Relaxed point defects in Sm2MgPdO6 (P21/c)

Each is one defect in a periodic cell, named by the atoms that it adds and removes. Nearby atoms may have rearranged, and its site needn't be the most stable one. Unless it was free, the lattice is the bulk crystal's, which may come from another functional.

One O vacancy (Mg8O47Pd8Sm16, charge +2), loosely relaxed in r2SCAN:
79
Lattice="-10.778 0 0.0079 -5.356 5.6658 7.7278 5.356 5.6658 -7.7278" pbc="T T T"
Sm 2.568 5.295 -5.781
O -0.527 5.857 -5.777
O -5.909 5.955 -5.809
Sm -2.728 5.203 -5.677
O -3.801 6.816 -4.369
O 1.027 3.987 -4.258
O -4.368 3.98 -4.249
O 1.619 6.773 -4.212
Pd -5.395 5.688 -3.893
Pd -0.009 5.666 -3.859
Mg -8.096 2.846 -3.849
Mg 2.644 8.511 -3.831
O -7.021 4.564 -3.481
O -1.667 4.566 -3.527
O -1.056 7.336 -3.467
O -6.431 7.374 -3.48
Sm -5.432 3.189 -1.967
O -4.874 5.495 -1.969
Sm -8.026 6.076 -1.979
O -8.665 2.583 -1.873
O -3.199 2.645 -1.915
Sm -0.123 3.197 -1.941
O 0.523 5.472 -1.945
Sm -2.604 6.024 -1.92
O -3.245 8.289 -1.927
O -8.646 8.351 -1.885
Sm -5.47 8.85 -1.89
Sm -0.121 8.858 -1.948
O -6.531 1.677 -0.441
O -1.014 1.708 -0.363
O -7.034 4.514 -0.448
O -1.639 4.493 -0.399
O -6.505 7.351 -0.395
O -1.073 7.378 -0.388
O -1.699 10.147 -0.429
O -7.084 10.21 -0.377
Mg -5.394 0.002 0.005
Pd -2.688 2.818 -0.004
Pd -8.035 2.909 -0.025
Mg -10.761 5.666 0.005
Mg -5.363 5.679 -0.002
Pd -8.091 8.515 0.024
Pd -2.708 8.485 -0.006
Mg -0.146 11.229 0.004
O -4.325 3.928 0.338
O -3.73 1.149 0.398
O -9.673 3.938 0.431
O -9.126 6.834 0.434
O -3.736 6.812 0.4
O -4.333 9.602 0.387
O -9.652 9.722 0.488
Sm -5.24 2.474 1.944
O -7.49 3.025 1.881
O -2.273 3.014 1.931
Sm -2.792 5.311 1.923
O -11.299 5.794 1.949
Sm -10.685 8.114 1.935
Sm -5.263 8.115 1.948
O -7.51 8.641 1.935
O -2.149 8.687 1.903
Sm -10.853 2.622 2.05
Sm -8.142 5.33 1.976
O -5.879 5.818 1.97
O -9.676 4.012 3.48
O -4.329 4 3.494
O -9.14 6.791 3.492
O -3.726 6.779 3.496
Mg -8.058 2.822 3.842
Pd -10.74 5.661 3.858
Pd -5.355 5.671 3.901
Mg -8.056 8.464 3.875
O -12.327 4.491 4.204
O -11.787 7.346 4.236
O -6.973 4.544 4.272
O -6.404 7.338 4.279
Sm -13.282 5.969 5.661
O -10.242 5.487 5.782
O -4.776 5.501 5.844
Sm -7.998 6.015 5.781

One Sm vacancy (Mg8O48Pd8Sm15, charge -3), loosely relaxed in r2SCAN:
79
Lattice="-10.778 0 0.0079 -5.356 5.6658 7.7278 5.356 5.6658 -7.7278" pbc="T T T"
Sm -2.816 5.283 -5.789
O -5.949 5.822 -5.793
O -0.596 5.855 -5.813
Sm 2.577 5.298 -5.701
O 1.47 6.864 -4.409
O -4.352 3.982 -4.258
O -3.754 6.787 -4.277
O 0.993 3.991 -4.239
Pd -5.392 5.674 -3.871
Pd -0.059 5.691 -3.876
Mg -8.108 2.842 -3.836
Mg -2.717 2.83 -3.832
Mg -8.094 8.328 -3.796
O -6.955 4.472 -3.579
O -6.292 7.449 -3.632
O -1.67 4.544 -3.484
O -1.082 7.371 -3.465
O -4.8 5.519 -1.96
O 0.278 5.543 -1.957
O -8.609 2.576 -1.911
O -3.314 2.644 -1.906
Sm -5.601 3.3 -1.937
Sm -0.031 3.278 -1.915
Sm -2.535 6.039 -1.915
O -3.3 8.304 -1.912
O -8.574 8.511 -1.889
Sm -5.571 8.791 -1.918
Sm -0.016 8.813 -1.92
O -6.454 1.684 -0.412
O -1.068 1.717 -0.419
O -1.658 4.498 -0.36
O -1.103 7.389 -0.397
O -7.039 10.183 -0.378
O -1.657 10.166 -0.421
O -6.976 4.421 -0.308
O -6.343 7.512 -0.196
Mg -5.461 5.708 -0.062
Pd -8.073 2.804 0.002
Pd -2.701 2.823 -0.005
Mg -10.701 5.718 -0.019
Pd -8.075 8.495 0.031
Pd -2.714 8.503 0.005
Mg -5.373 11.313 -0.005
Mg -0.015 11.318 -0.008
O -9.14 1.12 0.4
O -3.713 1.122 0.383
O -9.697 3.949 0.365
O -4.293 3.972 0.401
O -3.727 6.809 0.426
O -9.721 9.608 0.41
O -4.288 9.655 0.471
O -9.2 6.921 0.57
Sm -10.671 2.447 1.926
Sm -5.307 2.479 1.879
O -7.557 2.986 1.923
O -2.149 2.975 1.913
Sm -2.782 5.246 1.945
Sm -8.16 5.299 1.869
Sm -5.291 8.115 1.937
O -2.175 8.664 1.912
O -5.917 5.829 1.965
O -11.319 5.851 1.952
Sm -10.697 8.148 1.983
O -7.531 8.679 1.96
O -9.67 4.021 3.373
O -4.338 3.98 3.456
O -9.112 6.765 3.499
O -3.746 6.769 3.474
Mg -8.083 2.844 3.878
Pd -10.743 5.642 3.86
Pd -5.378 5.657 3.879
O -12.367 4.519 4.23
O -6.987 4.534 4.282
O -11.802 7.306 4.288
O -6.4 7.356 4.307
O -10.198 5.391 5.775
O -4.834 5.464 5.787
Sm -13.361 5.962 5.785
Sm -7.974 6.039 5.798

One Sm vacancy (Mg8O48Pd8Sm15, charge -2, atomic moments summing to 0.9 μB), loosely relaxed in r2SCAN:
79
Lattice="-10.778 0 0.0079 -5.356 5.6658 7.7278 5.356 5.6658 -7.7278" pbc="T T T"
Sm -2.818 5.28 -5.79
O -5.951 5.826 -5.787
O -0.591 5.85 -5.801
Sm 2.568 5.308 -5.729
O 1.474 6.858 -4.397
O -4.357 3.984 -4.253
O -3.771 6.78 -4.272
O 1.002 3.998 -4.237
Pd -5.399 5.679 -3.864
Pd -0.05 5.693 -3.87
Mg -8.111 2.837 -3.837
Mg -2.712 2.831 -3.84
Mg -8.091 8.333 -3.802
O -6.941 4.475 -3.57
O -6.293 7.449 -3.625
O -1.664 4.548 -3.492
O -1.086 7.366 -3.471
O -4.809 5.513 -1.96
O 0.294 5.551 -1.962
O -8.611 2.589 -1.91
O -3.293 2.645 -1.91
Sm -5.554 3.266 -1.932
Sm -0.041 3.255 -1.921
Sm -2.547 6.04 -1.912
O -3.292 8.307 -1.904
O -8.58 8.476 -1.882
Sm -5.56 8.799 -1.913
Sm -0.046 8.82 -1.921
O -6.457 1.686 -0.406
O -1.071 1.712 -0.421
O -1.651 4.497 -0.373
O -1.102 7.386 -0.393
O -7.048 10.181 -0.377
O -1.657 10.168 -0.42
O -6.973 4.407 -0.324
O -6.345 7.511 -0.2
Mg -5.458 5.715 -0.065
Pd -8.075 2.809 -0.003
Pd -2.697 2.823 -0.009
Mg -10.704 5.714 -0.011
Pd -8.079 8.486 0.023
Pd -2.71 8.506 0.011
Mg -5.378 11.312 -0.001
Mg -0.013 11.319 -0.007
O -9.136 1.136 0.401
O -3.721 1.133 0.382
O -9.695 3.951 0.363
O -4.295 3.97 0.396
O -3.727 6.814 0.427
O -9.72 9.607 0.404
O -4.284 9.658 0.471
O -9.189 6.913 0.562
Sm -10.68 2.457 1.927
Sm -5.307 2.484 1.89
O -7.565 2.986 1.919
O -2.155 2.977 1.91
Sm -8.167 5.302 1.891
Sm -2.782 5.252 1.947
Sm -5.291 8.113 1.936
O -7.54 8.679 1.946
O -2.166 8.672 1.922
O -11.317 5.847 1.954
O -5.918 5.818 1.962
Sm -10.691 8.142 1.972
O -9.678 4.019 3.388
O -4.336 3.978 3.462
O -9.12 6.769 3.499
O -3.746 6.768 3.477
Mg -8.087 2.842 3.879
Pd -10.749 5.644 3.863
Pd -5.374 5.653 3.876
O -12.371 4.518 4.236
O -6.985 4.531 4.279
O -11.8 7.316 4.29
O -6.4 7.351 4.293
O -10.206 5.405 5.778
O -4.827 5.467 5.784
Sm -13.355 5.973 5.782
Sm -7.976 6.034 5.793

One Pd vacancy (Mg8O48Pd7Sm16, charge -4), loosely relaxed in r2SCAN:
79
Lattice="-10.778 0 0.0079 -5.356 5.6658 7.7278 5.356 5.6658 -7.7278" pbc="T T T"
Mg -0.049 5.646 -7.673
O -5.813 5.766 -5.898
O -0.696 5.845 -5.761
Sm 2.847 5.303 -5.705
Sm -3.071 5.268 -5.586
O 1.635 6.754 -4.295
O -4.308 3.776 -4.219
O 0.866 3.896 -4.214
O -3.619 6.883 -4.173
Pd -0.015 5.667 -3.862
Mg 2.569 2.823 -3.844
O -7.19 4.45 -3.542
O -0.897 7.437 -3.509
O -6.501 7.557 -3.497
O -1.666 4.579 -3.429
Sm -5.509 3.428 -2.18
Sm -7.739 6.066 -2.131
O 0.665 5.488 -1.963
Sm -2.879 6.03 -2.019
Sm -5.471 8.813 -1.973
O -8.72 2.576 -1.879
O -3.278 2.673 -1.901
Sm -0.134 3.262 -1.913
O -8.672 8.307 -1.901
O -3.209 8.348 -1.911
Sm -0.101 8.853 -1.885
O -4.996 5.568 -1.818
O -1.126 1.677 -0.505
O -6.416 1.771 -0.459
O -6.988 10.11 -0.498
O -7.117 4.544 -0.42
O -1.685 4.543 -0.435
O -6.458 7.391 -0.378
O -1.102 7.355 -0.416
O -1.642 10.164 -0.426
Mg 0.034 0.049 -0.065
Mg 0.018 5.688 -0.05
Pd -8.082 2.833 0.006
Pd -2.693 2.834 0.002
Pd -8.082 8.5 0.006
Pd -2.694 8.499 0.002
Mg -5.421 5.618 0.069
O -9.049 1.124 0.432
O -3.703 1.125 0.439
O -3.746 6.834 0.431
O -9.707 9.608 0.39
O -4.285 9.644 0.42
O -9.748 3.896 0.472
O -4.261 3.99 0.509
O -9.177 6.889 0.509
Sm -5.253 2.406 1.918
O -2.11 2.995 1.905
O -7.445 3.092 1.891
Sm -8.245 5.275 1.903
Sm -2.722 5.298 1.922
O -11.254 5.869 1.942
Sm -5.286 8.146 1.89
O -7.494 8.691 1.913
O -2.178 8.651 1.915
O -5.998 5.874 1.975
Sm -10.694 8.186 1.986
Sm -10.656 2.239 2.192
O -4.326 4.01 3.416
O -3.786 6.793 3.405
O -9.69 3.992 3.517
O -9.066 6.68 3.555
Mg -7.956 2.845 3.849
Mg -2.707 2.901 3.874
Pd -10.76 5.667 3.87
Pd -5.372 5.667 3.866
Mg -8.037 8.432 3.858
O -12.455 4.653 4.185
O -11.831 7.341 4.223
O -6.957 4.54 4.327
O -6.417 7.324 4.317
O -10.268 5.464 5.797
O -4.745 5.459 5.757
Sm -8.021 6.035 5.811
Sm -13.276 6.058 5.838

One interstitial Sm atom (Mg8O48Pd8Sm17, charge +3), loosely relaxed in r2SCAN:
81
Lattice="-10.778 0 0.0079 -5.356 5.6658 7.7278 5.356 5.6658 -7.7278" pbc="T T T"
Sm 2.764 5.045 -5.82
Sm -2.747 5.351 -5.816
O -0.401 5.675 -5.802
O -5.876 5.777 -5.789
O 1.055 3.923 -4.209
O -4.311 4.026 -4.25
O -3.765 6.744 -4.217
O 1.864 6.574 -4.137
Mg -2.689 2.87 -3.867
Pd 0.062 5.614 -3.861
Pd -5.383 5.645 -3.849
Mg -2.806 8.491 -3.814
O -0.927 7.415 -3.702
O -6.978 4.49 -3.47
O -1.583 4.572 -3.512
O -6.382 7.363 -3.458
O 0.549 5.507 -1.961
Sm -2.656 5.991 -2.012
Sm -0.098 8.824 -1.983
O -8.58 2.671 -1.917
O -3.203 2.686 -1.919
Sm -5.473 3.154 -1.879
Sm -0.051 3.219 -1.928
O -4.896 5.439 -1.938
Sm -7.955 6.042 -1.943
O -8.64 8.342 -1.945
O -3.267 8.285 -1.925
Sm -5.484 8.92 -1.933
O -1.152 7.318 -0.55
O -6.501 7.437 -0.463
O -1.623 10.11 -0.457
O -1.041 1.738 -0.411
O -1.735 4.556 -0.38
O -7.036 10.205 -0.41
O -7.117 4.583 -0.202
O -6.433 1.828 -0.145
Mg -0.085 5.728 -0.099
Mg -5.377 5.887 -0.112
Pd -8.207 2.843 -0.002
Pd -2.646 2.835 -0.037
Pd -2.7 8.444 -0.046
Pd -8.103 8.552 -0.033
Mg -5.385 11.292 -0.025
O -3.523 0.988 0.274
O -9.142 1.131 0.314
O -9.867 3.941 0.291
O -4.333 3.927 0.436
O -3.756 6.825 0.432
O -9.237 6.942 0.351
O -4.276 9.599 0.364
O -9.683 9.677 0.367
Sm -6.168 3.917 1.842
O -2.192 2.947 1.929
Sm -8.698 5.437 1.928
Sm -2.679 5.362 1.923
O -11.18 5.884 1.944
O -6.1 6.062 1.936
Sm -10.63 8.252 1.942
Sm -5.333 8.261 1.921
O -2.119 8.521 1.889
O -7.593 8.729 1.891
Sm -4.483 1.928 1.99
Sm -10.654 2.401 1.954
O -8.134 3.011 1.953
O -4.331 4.007 3.346
O -3.774 6.808 3.458
O -9.841 4.025 3.551
O -9.211 6.885 3.559
Mg -13.326 2.905 3.943
Pd -10.814 5.729 3.929
Pd -5.389 5.75 3.85
Mg -13.438 8.458 3.892
O -7.024 4.546 4.073
O -12.422 4.622 4.256
O -11.835 7.363 4.347
O -6.421 7.362 4.312
O -4.848 5.463 5.717
O -10.248 5.578 5.803
Sm -13.399 6.041 5.827
Sm -7.955 6.03 5.758
Mg -5.364 5.655 7.676

One interstitial Sm atom (Mg8O48Pd8Sm17, charge +2, atomic moments summing to 1 μB), loosely relaxed in r2SCAN:
81
Lattice="-10.778 0 0.0079 -5.356 5.6658 7.7278 5.356 5.6658 -7.7278" pbc="T T T"
Sm 2.76 5.037 -5.831
Sm -2.744 5.364 -5.809
O -0.399 5.629 -5.807
O -5.885 5.782 -5.795
O -4.326 4.043 -4.263
O 1.059 3.92 -4.188
O 1.866 6.539 -4.157
O -3.787 6.761 -4.225
Pd 0.054 5.617 -3.864
Pd -5.395 5.653 -3.853
Mg -2.727 2.92 -3.842
Mg -7.982 8.53 -3.812
Mg -2.818 8.5 -3.807
O -0.96 7.399 -3.709
O -6.981 4.488 -3.47
O -1.622 4.634 -3.525
O -6.394 7.356 -3.457
O 0.544 5.526 -1.962
Sm -2.669 5.998 -1.993
Sm -0.086 8.839 -2.032
O -8.547 2.672 -1.908
O -3.284 2.72 -1.904
Sm -0.037 3.228 -1.946
O -4.916 5.46 -1.936
Sm -7.959 6.037 -1.943
O -8.631 8.334 -1.944
O -3.288 8.274 -1.921
Sm -5.498 8.914 -1.942
Sm -5.523 3.176 -1.848
O -1.142 7.332 -0.567
O -6.511 7.435 -0.479
O -1.632 10.11 -0.472
O -1.034 1.742 -0.435
O -1.723 4.553 -0.389
O -7.038 10.205 -0.424
O -7.087 4.565 -0.207
O -6.405 1.812 -0.116
Mg -0.089 5.734 -0.096
Mg -5.388 5.893 -0.093
Pd -8.175 2.842 0.013
Pd -2.641 2.836 -0.046
Pd -2.699 8.441 -0.047
Pd -8.105 8.553 -0.034
Mg -5.374 11.272 -0.043
O -3.499 0.974 0.246
O -9.136 1.14 0.327
O -9.834 3.953 0.296
O -3.743 6.808 0.441
O -9.23 6.936 0.354
O -4.284 9.577 0.384
O -9.676 9.682 0.387
O -4.321 3.939 0.457
Sm -10.637 2.404 1.935
O -2.141 2.918 1.898
Sm -6.119 3.954 1.935
Sm -8.677 5.433 1.926
O -11.197 5.883 1.939
O -6.135 6.086 1.914
Sm -10.62 8.245 1.938
O -2.1 8.529 1.884
O -7.613 8.742 1.893
Sm -4.496 1.899 1.952
O -8.087 3.016 1.961
Sm -2.695 5.324 1.95
Sm -5.364 8.261 1.969
O -4.278 3.786 3.339
O -9.847 4.018 3.529
O -3.732 6.799 3.474
O -9.214 6.885 3.548
Pd -10.812 5.723 3.924
Pd -5.394 5.787 3.869
Mg -13.424 8.447 3.884
O -7.042 4.549 4.091
O -12.423 4.602 4.25
O -6.495 7.537 4.329
O -11.817 7.361 4.357
Sm -7.922 6.084 5.726
O -4.835 5.452 5.754
O -10.221 5.554 5.79
Sm -13.423 6.031 5.809
Mg -5.361 5.645 7.676

One interstitial Mg atom (Mg9O48Pd8Sm16, charge +2), loosely relaxed in r2SCAN:
81
Lattice="-10.778 0 0.0079 -5.356 5.6658 7.7278 5.356 5.6658 -7.7278" pbc="T T T"
Sm 2.696 5.188 -5.799
Sm -2.842 5.273 -5.817
O -0.524 5.551 -5.763
O -5.896 5.81 -5.803
O -4.328 4.016 -4.294
O -3.76 6.812 -4.308
O 1.063 3.908 -4.189
O 1.686 6.65 -4.208
Pd -5.369 5.671 -3.888
Mg -2.715 2.831 -3.839
Pd 0.019 5.541 -3.817
O -6.971 4.525 -3.463
O -6.436 7.348 -3.505
O -1.001 7.272 -3.506
O -1.592 4.47 -3.427
O -4.79 5.479 -2.014
Sm -8.01 6.028 -1.958
Sm -2.549 6.014 -1.979
O -8.703 8.313 -1.966
Sm -5.457 8.876 -2.012
O -3.263 2.643 -1.886
O -8.567 2.68 -1.852
Sm -5.479 3.194 -1.897
Sm -0.055 3.15 -1.862
O 0.532 5.44 -1.919
O -3.21 8.3 -1.939
Sm -0.161 8.869 -1.937
O -6.513 7.429 -0.528
O -1.692 4.501 -0.357
O -1.086 7.348 -0.424
O -7.056 10.165 -0.441
O -1.638 10.156 -0.39
O -6.408 1.696 -0.298
O -1.089 1.726 -0.326
O -6.945 4.57 -0.272
Mg -5.33 5.951 -0.247
Pd -8.114 8.514 -0.053
Pd -2.723 2.823 0.022
Mg -0.023 5.67 -0.02
Pd -2.689 8.472 -0.019
Mg -5.39 11.236 -0.035
Pd -8.022 2.845 0.055
O -3.682 1.056 0.408
O -9.1 1.191 0.392
O -4.386 3.938 0.376
O -9.673 3.959 0.435
O -3.735 6.831 0.415
O -9.172 6.862 0.374
O -9.703 9.641 0.364
O -4.283 9.593 0.366
Mg -5.882 4.314 1.505
Sm -10.736 2.447 1.927
O -2.218 3.004 1.934
O -7.33 3.098 1.941
Sm -2.716 5.349 1.94
Sm -10.662 8.177 1.917
Sm -5.326 8.26 1.947
O -2.141 8.603 1.911
O -7.598 8.664 1.885
Sm -5.074 1.979 2.014
Sm -8.449 5.398 1.981
O -11.239 5.855 1.951
O -6.118 6.075 1.979
O -4.523 4.014 3.19
O -9.753 3.98 3.458
O -3.8 6.804 3.453
O -9.219 6.85 3.524
Mg -8.028 2.836 3.827
Mg -2.683 2.84 3.862
Pd -10.799 5.679 3.886
Pd -5.438 5.727 3.871
Mg -13.439 8.461 3.894
O -12.435 4.558 4.23
O -7.034 4.577 4.279
O -11.827 7.323 4.32
O -6.448 7.352 4.383
O -4.815 5.47 5.741
O -10.242 5.491 5.776
Sm -13.357 6.04 5.816
Sm -7.991 6.029 5.831
Mg -5.343 5.673 7.692

One interstitial Mg atom (Mg9O48Pd8Sm16, charge +1, atomic moments summing to 1 μB), loosely relaxed in r2SCAN:
81
Lattice="-10.778 0 0.0079 -5.356 5.6658 7.7278 5.356 5.6658 -7.7278" pbc="T T T"
Sm 2.679 5.184 -5.802
Sm -2.851 5.276 -5.827
O -0.536 5.551 -5.761
O -5.914 5.782 -5.798
O -4.323 4.018 -4.292
O -3.768 6.816 -4.321
O 1.073 3.919 -4.199
O 1.679 6.659 -4.226
Pd -5.372 5.668 -3.889
Mg -2.716 2.83 -3.83
Pd 0.021 5.548 -3.821
O -6.444 7.342 -3.507
O -1.008 7.27 -3.509
O -6.967 4.519 -3.447
O -1.584 4.466 -3.417
O -4.779 5.498 -2.017
Sm -2.538 6.01 -1.969
O -8.694 8.31 -1.968
Sm -5.455 8.874 -2.026
Sm -0.155 8.861 -1.951
O -8.575 2.676 -1.861
O -3.275 2.652 -1.886
Sm -5.488 3.215 -1.857
O 0.552 5.459 -1.927
Sm -7.994 6.028 -1.946
O -3.209 8.297 -1.941
Sm -0.058 3.164 -1.831
O -6.496 7.45 -0.523
O -1.667 4.564 -0.36
O -1.076 7.368 -0.427
O -1.636 10.148 -0.396
O -7.052 10.16 -0.443
O -6.377 1.686 -0.284
O -1.039 1.689 -0.336
O -6.933 4.647 -0.265
Mg -5.324 5.955 -0.242
Pd -8.111 8.513 -0.053
Pd -2.724 2.829 0.019
Mg -0.024 5.689 -0.026
Pd -2.687 8.47 -0.019
Mg -5.385 11.219 -0.039
Pd -8.024 2.842 0.055
O -3.699 0.995 0.413
O -9.122 1.108 0.382
O -9.704 3.963 0.424
O -4.418 4.002 0.386
O -3.735 6.838 0.419
O -9.172 6.865 0.375
O -9.713 9.611 0.361
O -4.293 9.571 0.369
Mg -5.903 4.338 1.518
Sm -10.736 2.417 1.886
O -2.211 3.001 1.93
O -7.33 3.106 1.948
Sm -2.717 5.332 1.915
Sm -10.664 8.181 1.927
O -2.141 8.599 1.914
O -7.602 8.667 1.888
Sm -5.073 1.982 1.965
Sm -8.469 5.379 1.962
O -11.244 5.872 1.955
O -6.142 6.094 2.003
Sm -5.331 8.259 1.959
O -4.526 4.007 3.194
O -9.767 3.97 3.44
O -3.799 6.799 3.442
O -9.213 6.846 3.513
Mg -8.031 2.838 3.823
Mg -2.69 2.845 3.852
Pd -10.798 5.679 3.889
Pd -5.439 5.727 3.877
Mg -13.44 8.456 3.899
O -12.438 4.562 4.236
O -7.038 4.579 4.295
O -11.815 7.329 4.338
O -6.439 7.359 4.397
O -4.797 5.44 5.734
O -10.225 5.473 5.772
Sm -13.358 6.051 5.836
Sm -7.981 6.048 5.856
Mg -5.338 5.644 7.689

One interstitial Pd atom (Mg8O48Pd9Sm16, charge +4), loosely relaxed in r2SCAN:
81
Lattice="-10.778 0 0.0079 -5.356 5.6658 7.7278 5.356 5.6658 -7.7278" pbc="T T T"
Sm -2.886 5.216 -5.816
Sm 2.737 5.208 -5.795
O -5.869 5.819 -5.817
O -0.559 5.427 -5.726
O -4.343 3.989 -4.275
O -3.737 6.806 -4.314
O 1.044 3.862 -4.143
O 1.714 6.605 -4.146
Pd -5.367 5.682 -3.905
Pd 0.015 5.477 -3.773
Mg -2.713 8.51 -3.838
O -6.976 4.538 -3.471
O -1.024 7.232 -3.457
O -6.409 7.364 -3.517
O -1.594 4.427 -3.395
Sm -5.442 3.182 -2.029
O -4.817 5.489 -2.042
Sm -2.564 5.982 -1.955
Sm -8.012 6.077 -1.98
O -8.713 8.372 -1.998
Sm -5.459 8.919 -1.997
O -3.247 2.645 -1.868
O 0.564 5.402 -1.907
O -3.226 8.296 -1.904
Sm -0.204 8.84 -1.87
O -8.543 2.61 -1.841
Sm -0.058 3.113 -1.848
O -6.523 7.454 -0.54
O -6.928 4.488 -0.361
O -1.62 4.468 -0.388
O -1.111 7.324 -0.37
O -7.076 10.216 -0.408
O -1.63 10.173 -0.383
O -1.143 1.705 -0.31
Mg -5.276 6.059 -0.288
O -6.246 1.928 -0.076
Pd -8.121 8.523 -0.066
Pd -2.72 2.851 0.045
Mg 0.002 5.657 -0.036
Pd -2.69 8.503 0.004
Mg -5.386 11.28 0.004
Pd -8.052 2.83 0.052
O -4.121 4.349 0.228
O -9.135 6.837 0.319
O -9.72 9.63 0.344
O -9.092 1.177 0.384
O -9.693 3.913 0.394
O -4.268 9.641 0.379
O -3.713 1.115 0.501
O -3.762 6.935 0.474
Pd -5.79 4.111 1.219
Sm -10.731 2.456 1.94
O -2.185 3.071 1.931
Sm -2.649 5.439 1.921
O -11.155 5.841 1.947
O -6.103 5.955 1.92
Sm -10.672 8.17 1.9
Sm -5.303 8.292 1.939
O -7.611 8.57 1.876
O -2.141 8.613 1.929
O -7.47 3.195 1.96
Sm -8.468 5.401 2.015
Sm -5.169 1.861 2.208
O -4.594 4.025 2.965
O -3.835 6.787 3.441
O -9.768 3.99 3.501
O -9.233 6.847 3.569
Mg -13.399 2.815 3.839
Pd -5.477 5.693 3.826
Pd -10.811 5.681 3.9
Mg -13.45 8.456 3.9
Mg -8.061 8.468 3.896
O -12.454 4.56 4.214
O -7.05 4.558 4.294
O -11.862 7.307 4.303
O -6.461 7.296 4.378
O -4.86 5.448 5.689
O -10.306 5.556 5.807
Sm -13.422 5.975 5.779
Sm -8.017 6.02 5.857
Mg -5.354 5.672 7.687

One interstitial Pd atom (Mg8O48Pd9Sm16, charge +3, atomic moments summing to 0.9 μB), loosely relaxed in r2SCAN:
81
Lattice="-10.778 0 0.0079 -5.356 5.6658 7.7278 5.356 5.6658 -7.7278" pbc="T T T"
Sm -2.904 5.22 -5.825
Sm 2.723 5.228 -5.8
O -5.867 5.816 -5.82
O -0.575 5.421 -5.73
O -4.343 3.994 -4.273
O -3.742 6.8 -4.307
O 1.681 6.631 -4.175
O 1.052 3.878 -4.141
Pd -5.372 5.676 -3.904
Pd 0.013 5.487 -3.777
Mg -2.712 8.508 -3.837
O -6.98 4.537 -3.478
O -1.032 7.234 -3.465
O -6.43 7.354 -3.532
O -1.588 4.423 -3.385
Sm -5.474 3.164 -1.999
O -4.827 5.486 -2.037
Sm -2.568 5.969 -1.954
Sm -8.01 6.063 -1.993
O -8.714 8.339 -2
Sm -5.478 8.901 -2.02
O -3.27 2.648 -1.868
O 0.564 5.423 -1.909
O -3.24 8.277 -1.903
Sm -0.193 8.843 -1.877
O -8.537 2.646 -1.848
Sm -0.044 3.127 -1.841
O -6.537 7.435 -0.553
O -1.591 4.456 -0.406
O -1.117 7.32 -0.38
O -7.074 10.175 -0.424
O -1.633 10.172 -0.39
O -1.137 1.691 -0.311
O -6.877 4.464 -0.342
Mg -5.28 6.056 -0.279
O -6.37 1.734 -0.234
Pd -8.128 8.508 -0.07
Pd -8.037 2.814 0.048
Pd -2.706 2.859 0.036
Mg 0.01 5.657 -0.024
Pd -2.694 8.504 0.005
Mg -5.399 11.257 -0.025
O -4.074 4.363 0.234
O -9.137 6.827 0.338
O -9.727 9.617 0.347
O -9.116 1.181 0.381
O -9.661 3.937 0.414
O -4.258 9.653 0.389
O -3.736 1.132 0.49
O -3.778 6.947 0.494
Pd -5.721 4.181 1.278
Sm -10.725 2.46 1.931
O -2.167 3.089 1.922
Sm -2.662 5.454 1.946
O -11.179 5.843 1.945
Sm -10.657 8.156 1.914
O -7.633 8.607 1.879
O -2.128 8.629 1.922
O -7.424 3.151 1.965
Sm -8.432 5.381 2.011
O -6.157 6.095 2.008
Sm -5.33 8.332 1.951
Sm -5.244 1.857 2.152
O -4.556 4.045 3.022
O -9.763 3.974 3.491
O -3.828 6.809 3.466
O -9.217 6.833 3.552
Mg -2.663 2.826 3.813
Pd -10.799 5.671 3.889
Pd -5.465 5.717 3.861
Mg -13.444 8.465 3.888
Mg -8.068 8.472 3.902
O -12.448 4.557 4.221
O -7.039 4.555 4.31
O -11.842 7.313 4.279
O -6.464 7.312 4.423
O -4.814 5.433 5.715
O -10.275 5.512 5.789
Sm -13.368 6.009 5.799
Sm -8.015 6.023 5.855
Mg -5.35 5.666 7.678

O in place of one Sm atom (Mg8O49Pd8Sm15, charge -1), loosely relaxed in r2SCAN:
80
Lattice="-10.778 0 0.0079 -5.356 5.6658 7.7278 5.356 5.6658 -7.7278" pbc="T T T"
Sm -2.872 5.315 -5.829
Sm 2.631 5.294 -5.765
O -5.892 5.815 -5.814
O -0.632 5.833 -5.781
O 1.482 6.904 -4.561
O -4.298 4.019 -4.255
O 1.049 4.035 -4.264
O -3.743 6.779 -4.25
Pd -5.394 5.682 -3.879
Pd 0.028 5.739 -3.911
Mg 2.694 8.342 -3.914
Mg -2.723 8.488 -3.863
Mg -8.095 2.863 -3.844
Mg -2.684 2.858 -3.831
O -6.93 4.466 -3.61
O -6.311 7.449 -3.643
O -1.07 7.352 -3.452
O -1.51 4.534 -3.361
O -4.869 5.559 -1.954
O 0.747 5.849 -1.982
O -8.687 6.362 -1.95
O -8.59 2.64 -1.912
O -3.298 2.691 -1.927
Sm -0.035 3.21 -1.923
Sm -5.599 3.314 -1.928
Sm -2.647 6.011 -1.937
O -8.713 7.884 -1.856
O -3.241 8.314 -1.919
Sm -5.518 8.754 -1.913
Sm -0.222 8.876 -1.915
O -1.055 1.698 -0.477
O -1.549 4.524 -0.471
O -7.086 10.094 -0.459
O -6.452 1.675 -0.38
O -1.11 7.33 -0.425
O -1.665 10.173 -0.428
O -6.943 4.396 -0.251
O -6.347 7.49 -0.164
Pd -8.074 2.812 0.01
Pd -2.656 2.849 -0.047
Mg -5.471 5.706 -0.037
Pd -2.705 8.486 0.004
Mg -5.391 11.279 0.004
Mg -10.731 5.702 0.09
Pd -8.103 8.396 0.069
O -3.7 1.157 0.329
O -9.142 1.124 0.363
O -9.694 3.959 0.35
O -4.237 4.003 0.374
O -3.729 6.812 0.414
O -9.755 9.536 0.369
O -4.272 9.649 0.458
O -9.215 6.881 0.703
Sm -5.318 2.519 1.817
Sm -10.647 2.454 1.924
O -7.584 2.954 1.933
O -2.097 3.016 1.865
Sm -8.13 5.273 1.935
Sm -5.264 8.121 1.944
O -2.175 8.644 1.904
O -7.522 8.739 1.931
Sm -2.798 5.271 1.96
O -5.887 5.825 1.988
O -11.35 5.851 1.994
Sm -10.706 8.156 2.043
O -9.683 4.004 3.412
O -4.328 3.956 3.48
O -3.731 6.776 3.499
O -9.12 6.747 3.561
Pd -10.766 5.621 3.889
Pd -5.347 5.646 3.894
O -12.417 4.475 4.273
O -6.983 4.538 4.289
O -11.79 7.314 4.303
O -6.374 7.356 4.294
O -10.237 5.371 5.797
O -4.749 5.409 5.783
Sm -13.308 6.042 5.785
Sm -8.035 6.062 5.785
Mg -5.352 5.65 7.69
